Relaxed surfaces of Hg2CaCd3F12 (Pmm2)

Miller indices refer to the conventional cell with roughly a = 3.8 Å, b = 5.4 Å, c = 11.5 Å. A slab's termination, or an adsorbate's site, needn't be the most stable one. Unless it was free, the lattice is the bulk crystal's, which may come from another functional.

A (110) slab (4 Ca, 12 Cd, 48 F and 8 Hg atoms), relaxed in r2SCAN+rVV10:
72
Lattice="6.6508 0 0 0 11.5133 0 0 0 26.0132" pbc="T T F"
F 3.289 1.905 7.519
F 0.036 3.785 7.523
F 3.343 5.809 7.524
F 6.636 7.748 7.524
F 3.31 9.542 7.52
F 0.049 11.5 7.523
Hg 1.123 5.775 8.234
Hg 4.445 11.495 8.239
Cd 1.113 1.903 8.336
Ca 4.442 3.826 8.308
Cd 4.435 7.7 8.337
Cd 1.109 9.588 8.344
F 5.533 5.767 9.02
F 5.559 1.927 9.086
F 2.254 3.812 9.091
F 2.233 7.712 9.123
F 5.555 9.583 9.114
F 2.196 11.49 9.072
F 1.096 1.945 10.644
F 4.447 3.807 10.616
F 4.435 7.709 10.646
F 4.482 0 10.687
F 1.147 5.766 10.68
F 1.09 9.558 10.662
Cd 5.55 1.914 11.438
Ca 2.23 3.834 11.432
Hg 5.569 5.769 11.434
Cd 2.225 7.683 11.443
Cd 5.55 9.593 11.448
Hg 2.243 11.505 11.444
F 6.634 0.001 12.201
F 3.364 1.956 12.233
F 0.023 3.802 12.233
F 3.319 5.761 12.184
F 0.03 7.713 12.246
F 3.361 9.552 12.236
F 2.269 0.001 13.812
F 5.54 1.956 13.78
F 2.23 3.802 13.78
F 5.584 5.761 13.829
F 2.223 7.713 13.767
F 5.543 9.552 13.777
Cd 3.353 1.914 14.575
Ca 0.023 3.834 14.581
Hg 3.335 5.769 14.58
Cd 0.028 7.683 14.57
Cd 3.353 9.593 14.565
Hg 0.01 11.505 14.57
F 4.421 0 15.326
F 1.106 5.766 15.333
F 1.156 1.945 15.369
F 4.456 3.807 15.398
F 4.469 7.709 15.367
F 1.162 9.558 15.351
F 3.345 1.927 16.927
F 6.65 3.812 16.922
F 0.02 7.712 16.89
F 3.349 9.583 16.899
F 0.056 11.49 16.941
F 3.37 5.767 16.993
Cd 1.139 1.903 17.677
Ca 4.461 3.826 17.705
Cd 4.468 7.7 17.676
Cd 1.144 9.588 17.67
Hg 1.13 5.775 17.779
Hg 4.459 11.495 17.774
F 5.615 1.905 18.494
F 2.216 3.785 18.49
F 5.56 5.809 18.489
F 2.267 7.748 18.489
F 5.593 9.542 18.493
F 2.203 11.5 18.49

A (013) slab (4 Ca, 12 Cd, 48 F and 8 Hg atoms), relaxed in r2SCAN+rVV10 with the first 36 atoms held:
72
Lattice="3.8336 0 0 0 19.9596 0 0 0 26.0621" pbc="T T F"
F 1.917 7.736 10.645
F 1.917 1.147 10.657
F 0 4.45 10.709
F 0 11.136 10.663
F 1.917 14.418 10.726
F 0 17.704 10.662
Ca 0 2.233 11.451
Cd 1.917 5.553 11.46
Hg 0 8.885 11.453
Cd 1.917 12.212 11.452
Cd 0 15.521 11.478
Hg 1.917 18.85 11.474
F 1.917 3.345 12.209
F 0 6.631 12.249
F 0 13.315 12.202
F 0 0.039 12.282
F 1.917 10.031 12.266
F 1.917 16.598 12.265
F 0 2.184 13.797
F 1.917 5.587 13.792
F 0 8.889 13.843
F 1.917 12.175 13.78
F 0 15.576 13.798
F 1.917 18.858 13.861
Cd 0 0 14.613
Hg 1.917 3.33 14.609
Ca 0 6.673 14.586
Cd 1.917 9.993 14.595
Hg 0 13.324 14.588
Cd 1.917 16.651 14.587
F 1.917 7.784 15.344
F 0 17.755 15.337
F 1.917 1.078 15.4
F 0 4.478 15.417
F 0 11.07 15.383
F 1.917 14.47 15.401
F 1.917 3.288 7.515
F 0 6.73 7.536
F 0 13.227 7.527
F 1.917 16.633 7.537
F 0 0.05 7.564
F 1.917 9.981 7.566
Cd 1.917 1.121 8.34
Hg 0 4.456 8.275
Cd 1.917 7.789 8.329
Hg 1.917 14.395 8.298
Ca 0 17.75 8.331
Cd 0 11.074 8.351
F 0 2.215 9.12
F 1.917 5.585 9.104
F 0 8.888 9.08
F 1.917 12.163 9.129
F 0 15.541 9.135
F 1.917 18.859 9.072
F 0 0.044 16.936
F 1.917 10.038 16.945
F 1.917 16.634 16.938
F 1.917 3.316 16.982
F 0 6.618 16.951
F 0 13.328 16.952
Cd 1.917 1.132 17.711
Cd 0 4.413 17.737
Ca 0 11.134 17.708
Cd 1.917 14.437 17.714
Hg 1.917 7.749 17.78
Hg 0 17.763 17.768
F 0 2.222 18.5
F 1.917 5.469 18.526
F 0 8.889 18.529
F 1.917 12.277 18.499
F 0 15.496 18.508
F 1.917 18.93 18.535

A (001) slab (2 Ca, 6 Cd, 24 F and 4 Hg atoms), relaxed in r2SCAN+rVV10 with the first 18 atoms held:
36
Lattice="3.8336 0 0 0 10.8695 0 0 0 26.5364" pbc="T T F"
Ca 0 0 11.345
F 1.917 1.345 11.323
F 1.917 4.09 11.323
Ca 0 5.435 11.345
F 1.917 6.78 11.323
F 1.917 9.524 11.323
F 0 1.313 13.29
Hg 1.917 2.717 13.292
F 0 4.122 13.29
F 0 6.748 13.29
Hg 1.917 8.152 13.292
F 0 9.556 13.29
Cd 0 0 15.216
F 1.917 1.334 15.238
F 1.917 4.101 15.238
Cd 0 5.435 15.216
F 1.917 6.769 15.238
F 1.917 9.535 15.238
F 1.917 1.363 7.531
F 1.917 9.507 7.531
Hg 0 0 7.638
F 0 3.952 9.414
F 0 6.918 9.414
F 0 1.37 9.5
Cd 1.917 2.732 9.463
Cd 1.917 8.138 9.463
F 0 9.499 9.5
F 0 4.051 17.039
F 0 6.818 17.039
F 0 1.465 17.127
Cd 1.917 2.691 17.078
Cd 1.917 8.178 17.078
F 0 9.405 17.127
Hg 0 5.435 18.887
F 1.917 4.07 19.002
F 1.917 6.799 19.002

A (111) slab (4 Ca, 12 Cd, 48 F and 8 Hg atoms), relaxed in r2SCAN+rVV10 with the first 28 atoms held:
72
Lattice="6.6508 0 0 2.2098 11.9319 0 0 0 28.0883" pbc="T T F"
Cd 2.231 5.781 11.769
F 3.304 3.724 11.993
F 4.484 9.656 12.039
Cd 5.557 7.602 12.264
F 6.687 5.592 12.544
F 7.752 11.545 12.511
Hg 2.231 9.454 12.768
F 2.225 1.409 13.006
F 3.362 7.369 13.028
Cd 5.557 11.314 13.274
F 6.629 9.258 13.499
F 5.599 3.298 13.556
Ca 6.672 1.223 13.775
F 2.216 5.188 14.028
F 3.361 11.127 14.049
Hg 3.347 3.102 14.286
F 4.468 0.994 14.533
F 5.542 6.966 14.511
Cd 6.672 4.958 14.791
F 1.094 2.901 15.016
F 2.274 8.833 15.062
Cd 3.347 6.78 15.287
F 5.543 10.723 15.534
F 4.477 4.77 15.567
Hg 6.672 8.632 15.791
F 6.666 0.587 16.029
F 7.803 6.547 16.05
Cd 3.347 10.492 16.297
F 3.034 5.46 7.48
F 6.565 7.331 7.901
Hg 1.104 5.258 8.163
F 3.336 8.771 8.429
F 5.781 4.862 8.696
Cd 4.448 6.786 8.743
F 6.707 10.605 8.977
Cd 7.755 8.602 9.3
F 1.087 0.481 9.488
F 2.307 6.677 9.679
Hg 4.453 10.357 9.682
F 4.459 2.19 9.98
F 5.544 8.28 10.072
Cd 5.57 0.236 10.277
F 1.24 4.096 10.372
F 2.208 10.149 10.495
Ca 2.267 2.03 10.784
F 4.498 5.934 10.935
F 3.349 0.011 11.033
Hg 5.586 3.909 11.146
F 6.7 1.875 11.517
F 7.718 7.831 11.537
F 4.458 8.381 16.48
F 3.346 2.416 16.613
Ca 4.481 0.392 16.921
F 6.662 4.383 17.025
F 7.826 10.293 17.076
Hg 1.092 2.329 17.332
F 3.334 6.091 17.52
F 2.099 0.245 17.796
Cd 4.446 4.1 17.779
F 5.561 2.15 18.078
F 6.71 7.948 18.082
Cd 1.135 5.929 18.295
F 3.391 9.673 18.402
F 2.261 3.938 18.62
Hg 4.463 7.604 18.863
F 5.598 5.591 19.094
F 6.529 11.43 19.067
Cd 7.798 9.54 19.314
F 2.202 7.468 19.587
Ca 4.453 11.017 19.775
F 5.577 9.138 20.186
F 2.456 10.707 20.61
